Relaxed structures: amorphous Ge23Se46S31

A learned potential made each cell by melting and quenching, and DFT then relaxed it at 0 K.

A cell of the glass, with its volume free (23 Ge, 31 S and 46 Se atoms), relaxed in r2SCAN+rVV10:
100
Lattice="14.238 0 0 0 14.238 0 0 0 14.238" pbc="T T T"
S 3.554 11.713 0.145
Se 6.133 4.022 0.631
Se 3.34 1.303 0.806
Se 5.266 6.174 0.772
Se 10.213 4.084 0.992
S 8.97 2.244 1.103
S 10.076 13.096 1.087
Ge 11.868 11.791 1.203
Se 6.524 13.03 1.183
Ge 4.196 13.437 1.441
Se 13.876 9.291 1.748
S 13.802 12.799 1.811
Ge 4.716 2.753 2.101
Ge 10.276 0.797 2.197
Se 8.592 6.93 2.197
Se 5.711 9.575 2.316
Se 11.689 9.785 2.483
S 12.354 1.531 2.557
Se 7.981 9.145 2.779
Se 0.662 11.111 2.787
S 3.279 4.035 3.26
Se 13.134 5.115 3.281
S 6.195 1.742 3.421
Se 3.85 12.85 3.728
Se 4.337 8.812 4.028
Se 9.18 0.476 4.25
Se 0.83 6.051 4.192
Ge 9.162 6.341 4.424
Ge 12.533 0.577 4.61
S 9.851 4.2 4.575
Se 4.592 5.135 4.633
Ge 4.998 0.407 4.766
Se 10.836 13.159 4.83
Se 0.145 8.156 4.987
Ge 12.016 4.268 5.207
S 10.629 7.805 5.3
Se 0.317 13.769 5.383
Se 5.542 10.074 5.722
S 7.472 6.792 5.825
Se 3.401 1.653 5.991
Se 13.729 11.704 6.021
S 12.55 2.269 6.075
S 6.483 13.672 6.136
Ge 4.812 3.51 6.414
S 7.003 3.117 6.58
Ge 9.116 7.839 6.96
Ge 13.825 7.299 7.094
Se 12.535 5.291 7.295
Se 8.668 10.125 7.409
Ge 6.979 1.123 7.561
Se 4.596 9.924 7.784
Se 12.18 12.23 7.84
S 3.512 11.958 8.005
Se 9.253 0.679 8.078
S 4.118 4.49 8.319
S 12.744 8.772 8.386
S 1.363 7.011 8.452
Se 9.53 6.496 8.859
S 1.793 11.65 8.98
S 12.816 13.909 8.959
Se 1.555 1.961 9.13
Se 5.315 0.856 9.209
S 7.416 7.085 9.346
Ge 5.057 3.13 9.836
Ge 8.474 10.248 9.764
Ge 14.161 7.894 9.913
Se 7.111 12.185 10.038
Se 0.735 3.946 10.085
Se 11.379 2.691 10.256
Ge 9.489 1.222 10.386
Se 7.24 3.966 10.44
S 10.611 10.461 10.395
S 7.532 8.472 10.832
Se 13.685 13.209 10.926
Ge 1.276 0.494 10.994
Ge 2.613 11.849 11.15
Se 4.361 10.243 11.236
Se 13.135 6.199 11.275
Se 3.491 6.575 11.265
S 0.673 9.431 11.323
S 3.353 13.932 11.287
S 7.852 2.182 11.576
S 10.072 13.791 11.756
S 4.11 3.237 11.884
Ge 2.72 8.699 11.953
Ge 1.868 3.452 12.112
Ge 8.094 12.803 12.121
S 11.822 2.984 12.368
Ge 10.472 10.152 12.6
S 0.79 1.631 12.822
Se 10.277 4.516 12.975
Se 10.457 7.857 13.229
Se 12.737 7.398 13.26
S 12.288 11.242 13.298
Se 6.673 0.006 13.4
Se 8.346 10.81 13.413
Se 1.575 11.705 13.392
Ge 3.332 6.268 13.627
Se 1.652 4.677 14.123
S 2.611 8.326 14.167

A cell of the glass, with its volume free (23 Ge, 31 S and 46 Se atoms), relaxed in r2SCAN+rVV10:
100
Lattice="14.2758 0 0 0 14.2758 0 0 0 14.2758" pbc="T T T"
Se 2.686 4.27 0.206
Se 2.411 10.224 0.162
Ge 4.605 9.43 0.512
S 13.864 6.796 0.637
S 0.484 1.157 0.777
Ge 0.552 3.396 0.842
Ge 8.735 6.117 0.81
S 8.032 8.282 0.771
Se 9.779 9.576 0.9
Se 8.606 1.546 1.063
Ge 3.497 12.093 1.148
S 4.741 7.264 1.179
Se 6.464 0.815 1.707
S 5.342 11.053 1.901
S 14.238 8.382 1.972
Se 11.822 13.34 2.272
S 3.152 6.879 2.401
S 9.597 4.994 2.529
S 5.92 4.191 2.578
Ge 9.84 0.368 2.733
S 13.939 4.284 2.718
Se 2.252 13.161 2.867
Se 12.363 8.739 3.07
S 8.43 13.013 3.351
Se 0.914 11.358 3.505
Se 2.939 2.695 3.699
Ge 7.812 4.465 3.758
Ge 4.494 4.386 4.3
Se 9.555 9.587 4.262
S 2.286 9.831 4.278
Ge 0.759 3.351 4.433
S 11.936 12.735 4.417
Se 10.402 1.896 4.489
Se 3.882 6.676 4.481
Ge 9.861 11.925 4.656
S 13.993 1.382 4.762
Se 8.166 2.401 4.931
Se 7.583 6.45 5.041
Se 0.735 6.914 5.237
Se 5.412 13.295 5.226
Ge 12.777 7.753 5.264
S 6.26 9.588 5.659
S 11.222 6.309 5.977
S 5.338 3.643 6.244
Se 3.671 0.201 6.308
Se 0.605 4.837 6.302
Ge 8.394 9.9 6.307
Ge 4.956 11.251 6.304
Se 2.769 10.279 6.384
Ge 6.621 5.382 6.892
Se 9.112 12.067 6.91
Ge 14.088 0.894 6.959
Se 12.476 9.395 7.012
Se 0.259 12.812 6.973
Ge 10.89 7.772 7.653
Se 8.609 4.542 7.879
S 8.748 8.422 7.92
S 1.479 1.953 7.98
Se 5.29 6.967 8.076
Se 12.069 1.332 8.168
Ge 3.652 13.406 8.437
S 5.153 11.735 8.493
S 7.559 1.027 8.946
Se 1.423 12.635 8.98
Se 12.654 3.335 9.253
Ge 7.751 3.169 9.568
Se 11.152 6.68 9.763
Se 13.484 6.648 9.893
Ge 0.484 2.485 9.976
S 4.087 0.397 10.219
S 5.711 3.805 10.168
Ge 5.828 6.034 10.177
Ge 6.286 0.265 10.641
Se 2 4.148 10.739
Se 3.115 8.298 10.71
Se 7.922 6.971 10.803
S 10.522 12.363 11.139
Se 6.978 12.301 11.2
Se 0.212 0.533 11.285
Se 9.367 3.283 11.291
Se 4.699 10.119 11.296
S 12.413 11.683 11.277
Se 13.834 8.403 11.447
Se 10.524 0.279 11.474
Se 4.114 6.524 11.751
Ge 8.623 5.272 12.27
S 6.355 1.474 12.492
Se 2.988 3.007 12.553
S 5.845 9.241 12.886
Ge 13.528 1.527 13.214
Se 0.783 7.303 13.164
S 7.572 12.535 13.321
S 13.435 3.759 13.383
Se 11.36 8.995 13.363
Se 12.622 10.976 13.39
Se 10.51 5.977 13.511
Se 11.355 0.592 13.64
S 3.867 13.634 13.83
S 7.156 4.98 13.947
Ge 6.047 14.053 13.926

A cell of the glass, with its volume free (23 Ge, 31 S and 46 Se atoms), relaxed in r2SCAN+rVV10:
100
Lattice="14.3785 0 0 0 14.3785 0 0 0 14.3785" pbc="T T T"
Se 13.707 8.554 0.092
Se 7.016 13.286 0.134
S 1.227 4.977 0.167
Ge 8.253 8.908 0.241
Se 9.836 7.116 0.37
Ge 5.535 3.843 0.802
S 7.754 4.047 0.924
Se 12.492 3.079 1.184
S 4.821 1.821 1.417
Se 10.819 12.098 1.406
S 4.068 12.172 1.563
Ge 11.066 0.033 1.902
Ge 6.307 11.919 1.913
Se 12.737 9.105 2.202
Se 4.677 5.496 2.296
Se 7.685 9.973 2.265
Ge 0.992 5.106 2.384
S 9.117 0.916 2.569
Se 1.9 7.23 2.92
Se 0.775 11.325 2.9
S 13.268 5.444 3.071
Se 12.919 0.4 3.389
S 1.736 3.262 3.411
Ge 13.988 7.53 3.516
Se 5.243 1.955 3.583
Ge 3.012 11.943 3.569
Ge 3.85 3.894 3.832
Se 6.704 12.83 4.064
S 3.959 10.107 4.438
Ge 9.458 0.526 4.753
Se 13.857 11.212 4.848
S 7.935 4.636 4.875
Se 10.549 9.116 4.856
Se 10.071 12.633 4.985
Ge 12.4 13.134 5.021
Se 3.157 13.867 4.995
S 6.976 9.02 5.293
Ge 5.845 10.976 5.278
Se 10.864 2.313 5.457
S 5.059 6.383 5.749
Se 14.097 7.901 5.847
S 3.799 4.787 5.909
S 7.653 1.041 5.968
Ge 8.735 3.016 6.219
S 11.149 5.627 6.368
Ge 11.784 7.752 6.353
Se 7.032 5.82 6.529
Se 8.766 9.352 6.522
Se 0.439 4.07 6.906
Se 1.983 12.91 6.869
Se 0.018 1.791 7.211
S 12.631 13.661 7.227
S 5.558 11.921 7.269
S 3.027 9.154 7.487
Se 11.861 11.664 7.885
S 3.913 1.49 7.999
Ge 1.882 0.544 8.118
Ge 4.853 10.095 8.356
Se 8.606 3.787 8.467
Ge 11.743 5.178 8.493
Se 11.8 8.571 8.623
Se 6.785 8.696 8.605
Se 14.103 5.204 8.821
Se 10.764 3.108 9.124
Se 0.307 10.904 9.107
S 8.324 11.927 9.224
Ge 2.21 9.595 9.527
S 5.466 4.016 9.676
Se 10.46 12.174 9.692
Se 10.649 6.872 9.765
Se 3.244 6.483 9.853
Ge 4.021 2.347 10.057
S 1.438 14.055 10.163
Se 7.633 10.097 10.283
S 7.89 0.856 10.373
S 4.049 10.639 10.361
Se 6.086 13.958 10.529
S 2.117 3.33 10.639
S 1.628 7.738 10.642
Se 13.062 2.123 10.989
Se 13.503 10.205 11.021
Ge 0.961 1.527 11.286
Se 4.919 7.188 11.41
S 4.713 0.889 11.632
Ge 5.781 5.002 11.663
S 8.012 5.034 11.915
S 13.404 4.007 12.087
Se 8.826 1.057 12.328
Se 13.691 11.874 12.65
S 10.117 13.629 12.552
S 9.1 10.328 13.113
S 4.526 3.961 13.202
Se 1.431 11.635 13.509
Se 1.145 1.248 13.645
Ge 14.293 3.258 14.029
Ge 7.978 5.849 14.007
Se 6.328 7.58 14.101
Ge 9.154 12.332 14.127
Se 11.603 1.244 14.318
Se 1.46 9.337 14.373

A cell of the glass, with its volume free (23 Ge, 31 S and 46 Se atoms), relaxed in r2SCAN+rVV10:
100
Lattice="14.5261 0 0 0 14.5261 0 0 0 14.5261" pbc="T T T"
Se 9.032 1.505 0.386
Se 10.058 3.649 0.437
Se 6.539 4.487 0.415
Se 11.623 8.026 0.9
Se 7.393 13.348 0.875
Se 11.734 13.226 1.274
Ge 1.769 5.24 1.427
Ge 12.737 0.872 1.526
S 5.05 5.428 1.717
Ge 8.398 4.523 1.905
S 14.384 4.269 2.035
Se 3.538 3.857 2.166
Se 13.023 9.374 2.23
Se 6.452 0.475 2.298
S 0.213 0.724 2.512
Se 9.325 10.535 2.619
Se 1.748 7.289 2.667
Se 8.801 6.699 2.785
Se 0.656 11.783 2.833
Se 5.378 8.663 2.942
Se 11.347 2.149 2.975
Se 5.787 10.972 3.202
Ge 11.381 10.261 3.735
Se 2.765 11.566 3.769
S 8.162 3.437 3.864
S 5.599 13.986 4.064
Ge 14.479 4.728 4.204
Se 3.413 13.884 4.196
Se 12.227 5.488 4.303
Ge 7.816 10.769 4.438
Ge 14.17 1.085 4.628
S 1.547 6.285 4.614
Ge 8.178 5.513 4.733
S 11.876 12.247 4.67
S 11.955 1.114 4.853
Ge 14.08 12.101 4.937
Ge 5.722 8.115 5.218
Se 5.901 5.774 5.441
S 10.965 8.821 5.371
Se 0.829 2.948 5.52
S 7.652 9.028 5.84
Se 8.57 12.545 5.807
S 0.381 13.941 5.946
Se 0.1 10.176 6.23
Ge 11.738 5.729 6.579
Se 3.957 8.744 6.717
Se 9.336 5.922 6.781
Se 4.207 11.06 6.754
Ge 12.472 9.405 6.91
S 6.798 13.045 7.164
Se 7.222 3.337 7.551
S 12.418 3.835 7.577
Se 8.935 1.812 7.945
S 5.216 2.431 7.919
Se 12.98 7.293 7.879
S 5.978 11.518 8.129
Se 11.374 10.79 8.512
Se 12.658 12.734 8.462
Se 4.069 5.464 8.92
S 6.069 6.427 9.067
Se 1.711 11.852 9.09
S 4.521 3.406 9.573
Ge 11.849 4.183 9.684
Se 9.986 5.661 9.886
Se 3.841 9.253 10.022
Se 14.186 12.5 10.189
Ge 9.316 1.94 10.294
S 3.043 13.117 10.267
Se 7.938 8.988 10.514
S 11.541 2.158 10.561
Ge 5.779 7.962 10.658
S 13.466 5.128 10.944
S 0.541 1.688 11.244
Se 8.644 14.451 11.319
S 11.811 8.489 11.458
Se 8.085 3.504 11.601
Se 6.197 12.125 11.844
Ge 10.836 6.557 11.911
S 3.069 9.798 12.021
Ge 3.825 11.891 12.017
S 12.081 13.897 12.121
Se 2.92 4.201 12.555
Se 2.222 1.984 12.679
S 12.382 5.128 12.687
Ge 13.754 0.724 12.761
Ge 7.756 1.521 12.847
Se 5.525 7.017 12.82
Ge 8.377 8.871 12.838
S 5.575 1.174 13.171
S 9.654 10.629 13.411
S 13.438 10.63 13.431
S 9.271 6.883 13.462
Ge 11.566 9.429 13.478
Se 1.475 5.688 13.637
Ge 5.74 13.535 13.695
Ge 12.929 12.728 13.847
S 0.406 13.713 13.901
Se 6.335 8.851 14.034
S 12.954 2.18 14.245
Se 3.554 12.843 14.216

A cell of the glass, with its volume free (23 Ge, 31 S and 46 Se atoms), relaxed in r2SCAN+rVV10:
100
Lattice="14.5273 0 0 0 14.5273 0 0 0 14.5273" pbc="T T T"
S 1.166 14.432 0.206
Ge 9.402 2.257 0.287
Se 4.826 6.612 0.536
S 7.813 3.642 1.082
Ge 10.248 6.765 1.464
S 11.424 8.717 1.467
S 5.907 12.46 1.542
Se 11.784 4.98 1.649
S 2.21 11.275 1.624
Se 12.929 12.136 1.599
Ge 0.664 12.92 1.771
S 13.307 8.124 1.892
Se 10.728 1.503 2.127
Se 9.196 11.386 2.146
Se 5.906 1.201 2.207
S 4.731 13.834 2.449
Se 2.489 2.339 2.496
Se 6.418 9.002 3.058
Ge 7.001 11.292 3.153
Se 0.537 1.453 3.421
Se 9.062 6.548 3.522
Se 9.513 2.69 3.724
Ge 10.685 4.807 3.727
S 1.038 13.878 3.78
Se 12.842 11.214 3.87
Se 13.649 8.037 4.097
Ge 10.527 11.646 4.073
Se 5.944 1.973 4.421
Ge 3.714 2.854 4.493
S 3.733 5.105 4.526
S 13.96 5.879 4.503
Se 2.832 8.553 4.75
Se 10.14 13.849 4.898
Se 2.238 10.809 4.983
Ge 5.205 8.824 5.092
S 6.148 12.14 5.079
Se 12.19 5.115 5.578
Se 9.676 10.392 5.921
S 6.201 7.195 6.281
S 5.903 10.564 6.349
Se 3.851 0.082 6.36
S 2.753 2.077 6.353
Ge 4.783 5.492 6.455
Ge 9.898 12.555 6.87
Se 10.646 1.947 7.064
S 13.715 9.571 7.139
Ge 1.116 10.753 7.076
Se 6.07 3.677 7.337
Se 0.666 13.005 7.694
S 10.044 3.875 7.88
S 3.302 5.699 8.122
Se 11.918 12.365 8.149
S 8.34 13.539 8.114
Se 2.912 13.597 8.213
S 2.183 9.583 8.655
Ge 9.85 0.524 8.831
S 10.906 7.781 8.778
Se 7.979 9.647 8.81
Ge 4.406 3.968 9.017
Ge 0.138 8.735 8.982
S 11.662 4.354 9.135
Se 0.13 6.417 9.37
S 11.534 13.867 9.742
Se 2.921 2.284 9.816
Se 10.052 9.49 9.89
Ge 10.762 6.103 10.231
Se 6.238 9.1 10.324
Se 4.905 11.002 10.254
Se 9.222 1.978 10.554
S 8.639 5.776 10.821
Se 6.232 0.063 10.943
S 5.521 4.536 10.886
S 13.692 9.39 10.908
Se 0.354 0.407 11.147
Se 1.836 3.86 11.193
Ge 13.863 7.235 11.456
Se 3.488 7.441 11.502
Se 9.363 12.518 11.572
Ge 8.399 0.172 11.858
Ge 5.769 12.483 11.937
Ge 3.689 5.129 12.011
S 11.915 6.383 12.111
S 13.664 1.692 12.453
Se 1.371 11.258 12.472
Se 11.812 0.526 12.801
Ge 0.419 13.347 12.924
Ge 8.862 5.119 12.962
Se 7.706 11.625 13.032
Se 10.642 3.557 13.244
S 0.433 6.521 13.31
Se 12.639 12.86 13.297
Se 4.207 13.532 13.413
Se 6.953 3.84 13.555
Ge 3.504 8.094 13.772
S 4.637 9.992 14.015
S 8.437 0.368 14.098
Ge 3.074 11.587 14.106
S 8.954 7.007 14.169
Se 3.574 4.755 14.353
Se 1.216 8.21 14.468

A cell of the glass, with its volume free (23 Ge, 31 S and 46 Se atoms), relaxed in r2SCAN+rVV10:
100
Lattice="14.3818 0 0 0 14.3818 0 0 0 14.3818" pbc="T T T"
S 6.72 1.779 0.043
Ge 2.06 6.345 0.186
Se 6.745 3.974 0.267
Ge 2.155 12.504 0.384
Se 3.167 10.364 0.606
Se 1.137 4.228 0.764
Ge 7.322 11.378 0.8
Se 13.369 13.856 0.76
S 4.128 6.47 0.96
S 9.405 6.545 1.002
Se 12.083 9.157 0.982
Ge 13.153 7.062 1.126
S 0.805 7.964 1.075
Ge 9.783 8.724 1.338
Se 0.091 11.887 1.392
Se 3.306 14.275 1.533
S 11.559 2.756 1.901
S 9.794 1.734 2.139
Se 8.637 12.929 2.053
S 6.126 10.126 2.183
S 4.688 3.445 2.967
Ge 0.494 4.83 2.971
Ge 3.99 5.578 2.998
S 12.9 5.875 3.024
Se 9.534 9.291 3.654
Ge 12.48 2.061 3.845
Se 5.616 7.073 3.825
S 13.067 14.257 3.808
S 8.169 4.715 3.899
Ge 7.476 10.459 3.918
S 7.692 12.691 4.029
Ge 9.08 2.673 4.067
S 2.073 6.014 4.051
Se 0.307 2.836 4.215
Se 3.155 12.099 4.229
Ge 6.312 3.619 4.509
Se 2.603 9.86 4.643
Se 11.492 12.979 4.55
S 7.236 1.59 4.75
Se 13.497 8.747 4.771
Se 10.931 2.621 5.55
S 6.064 9.921 5.564
Ge 0.622 10.089 6.004
Ge 5.607 6.614 6.146
Se 0.303 12.432 6.206
Se 3.017 0.767 6.326
Ge 4.008 12.988 6.282
Se 12.196 7.706 6.438
Se 5.32 4.305 6.545
Se 12.423 12.456 6.755
Se 9.646 10.197 6.852
S 6.184 13.152 6.855
S 7.615 7.117 7.067
S 0.787 5.403 7.16
Se 3.791 7.755 7.164
Ge 7.458 9.339 7.206
Ge 14.054 7.262 7.827
Se 9.344 12.278 7.891
S 0.83 9.157 8.049
S 3.365 11.684 7.983
Se 4.265 1.656 8.122
S 8.752 4.095 8.091
Ge 5.469 12.029 8.659
Se 12.8 2.77 8.765
Se 3.485 6.099 8.808
Se 10.289 5.325 9.034
Ge 14.377 4.511 9.062
Se 7.868 2.504 9.324
Se 6.611 10.055 9.302
Se 9.682 0.948 9.394
S 0.484 14.022 9.431
Se 12.819 13.165 9.695
S 10.141 11.633 9.896
Se 3.732 0.37 9.989
Se 13.46 6.51 9.987
Ge 14.288 1.649 10.249
Se 5.331 6.472 10.216
Se 8.971 7.042 10.157
Se 1.563 3.367 10.426
S 5.521 13.497 10.377
S 3.631 9.937 11.273
Se 8.775 12.581 11.294
S 9.728 0.222 11.443
S 12.928 12.126 11.675
Ge 4.197 7.795 11.801
Se 10.427 7.87 11.754
Se 2.166 6.576 12.221
S 13.403 1.385 12.277
Se 7.522 4.669 12.565
Se 9.795 4.081 12.667
S 1.782 13.123 12.653
Ge 13.984 13.692 12.864
S 5.176 1.371 13.163
Ge 4.71 10.36 13.197
Se 5.942 8.331 13.315
Se 6.013 12.331 13.438
Ge 10.526 6.166 13.46
S 12.713 5.751 13.76
Se 8.909 10.097 13.993
Se 3.32 1.606 14.34
